Relaxed structures: Fm-3m Cu(100) on P21/c TaON(100)

4 cells of Cu(100) on 1 of TaON(100), with [01-1] along [010]; the film is strained by +2.5% and −0.3% in the plane and −1.5% along its normal. The learned potential PET-MAD placed the film on the substrate, for up to three pairs of terminations. DFT then relaxed up to 6 Å on each side of the interface, with the rest of the substrate held and the rest of the film rigid, and the same atoms of each slab alone.

The interface (28 Cu, 16 N, 16 O and 16 Ta atoms), relaxed in r2SCAN+rVV10:
76
Lattice="5.0313 0 0 0 5.1739 0 0 0 44.8" pbc="T T F"
O 1.169 0.209 6.958
O 1.349 2.797 6.957
Ta 2.158 1.401 8.1
Ta 0.357 3.987 8.103
N 3.767 0.172 8.691
N 3.779 2.757 8.693
N 1.295 0.059 9.445
N 1.22 2.645 9.446
Ta 4.754 1.399 10.06
Ta 2.793 3.986 10.058
O 3.395 2.288 11.185
O 4.152 4.875 11.184
O 0.858 1.373 11.838
O 1.659 3.96 11.837
Ta 2.291 2.242 12.942
Ta 0.225 4.829 12.942
N 3.742 0.995 13.673
N 3.805 3.582 13.673
N 1.29 0.886 14.232
N 1.226 3.473 14.232
Ta 4.807 2.226 14.964
Ta 2.74 4.813 14.964
O 4.168 0.496 16.088
O 3.379 3.083 16.088
O 0.864 2.208 16.706
O 1.652 4.795 16.706
Ta 0.225 0.478 17.83
Ta 2.291 3.065 17.83
N 3.742 1.818 18.561
N 3.805 4.405 18.561
N 1.29 1.709 19.12
N 1.226 4.296 19.12
Ta 2.74 0.463 19.852
Ta 4.807 3.049 19.852
O 4.171 1.323 20.97
O 3.376 3.91 20.97
O 1.637 0.432 21.606
O 0.88 3.019 21.606
Ta 0.251 1.329 22.727
Ta 2.267 3.916 22.727
N 3.808 0.049 23.359
N 3.741 2.636 23.359
N 1.258 0.007 24.102
N 1.261 2.594 24.102
Ta 2.802 1.325 24.673
Ta 4.749 3.912 24.673
O 3.803 2.572 25.896
O 3.75 5.159 25.896
Cu 0.073 2.572 27.44
Cu 2.476 2.564 27.442
Cu 0.05 5.151 27.441
Cu 2.453 5.159 27.441
Cu 1.263 1.274 29.176
Cu 3.784 1.275 29.201
Cu 1.264 3.861 29.176
Cu 3.775 3.861 29.201
Cu 0.01 2.568 30.95
Cu 2.519 5.155 30.949
Cu 2.518 2.567 30.951
Cu 0.01 5.154 30.951
Cu 1.264 1.274 32.696
Cu 3.78 1.274 32.696
Cu 1.264 3.861 32.696
Cu 3.78 3.861 32.696
Cu 0.007 2.567 34.421
Cu 2.522 2.567 34.421
Cu 0.007 5.154 34.421
Cu 2.522 5.154 34.421
Cu 1.264 1.272 36.175
Cu 3.779 1.272 36.175
Cu 1.264 3.859 36.175
Cu 3.779 3.859 36.175
Cu 0.007 2.566 37.866
Cu 2.522 2.566 37.866
Cu 0.007 5.153 37.866
Cu 2.522 5.153 37.866

The slab of P21/c TaON(100) alone (16 N, 16 O and 16 Ta atoms), relaxed in r2SCAN+rVV10:
48
Lattice="5.0313 0 0 0 5.1739 0 0 0 32" pbc="T T F"
O 1.169 0.209 6.562
O 1.349 2.797 6.561
Ta 2.158 1.401 7.704
Ta 0.357 3.987 7.707
N 3.767 0.172 8.295
N 3.779 2.757 8.297
N 1.295 0.059 9.049
N 1.22 2.645 9.05
Ta 4.754 1.399 9.664
Ta 2.793 3.986 9.662
O 3.395 2.288 10.789
O 4.152 4.875 10.788
O 0.858 1.373 11.442
O 1.659 3.96 11.441
Ta 2.291 2.242 12.546
Ta 0.225 4.829 12.546
N 3.742 0.995 13.277
N 3.805 3.582 13.277
N 1.29 0.886 13.836
N 1.226 3.473 13.836
Ta 4.807 2.226 14.568
Ta 2.74 4.813 14.568
O 4.168 0.496 15.692
O 3.379 3.083 15.692
O 0.864 2.208 16.31
O 1.652 4.795 16.31
Ta 0.225 0.478 17.434
Ta 2.291 3.065 17.434
N 3.742 1.818 18.165
N 3.805 4.405 18.165
N 1.29 1.709 18.724
N 1.226 4.296 18.724
Ta 2.74 0.463 19.456
Ta 4.807 3.049 19.456
O 4.178 1.32 20.566
O 3.369 3.906 20.566
O 1.641 0.433 21.211
O 0.875 3.02 21.21
Ta 0.267 1.303 22.331
Ta 2.249 3.89 22.331
N 3.803 0.061 22.943
N 3.744 2.648 22.943
N 1.284 2.545 23.699
N 1.233 5.132 23.699
Ta 2.876 1.336 24.292
Ta 4.672 3.923 24.291
O 3.917 2.454 25.424
O 3.63 5.04 25.424

The strained slab of Fm-3m Cu(100) alone (28 Cu atoms), relaxed in r2SCAN+rVV10:
28
Lattice="5.0313 0 0 0 5.1739 0 0 0 24" pbc="T T F"
Cu 0.012 2.561 6.789
Cu 2.528 2.561 6.789
Cu 0.01 5.148 6.789
Cu 2.526 5.147 6.789
Cu 1.269 1.267 8.489
Cu 3.785 1.268 8.489
Cu 1.269 3.854 8.49
Cu 3.785 3.854 8.49
Cu 0.011 2.562 10.252
Cu 2.527 2.561 10.252
Cu 0.011 5.149 10.252
Cu 2.527 5.148 10.252
Cu 1.269 1.268 12
Cu 3.785 1.268 12
Cu 1.269 3.855 12
Cu 3.785 3.855 12
Cu 0.012 2.562 13.725
Cu 2.528 2.562 13.725
Cu 0.012 5.149 13.725
Cu 2.528 5.149 13.725
Cu 1.269 1.266 15.479
Cu 3.784 1.266 15.479
Cu 1.269 3.853 15.479
Cu 3.784 3.853 15.479
Cu 0.012 2.56 17.17
Cu 2.527 2.56 17.17
Cu 0.012 5.147 17.17
Cu 2.527 5.147 17.17
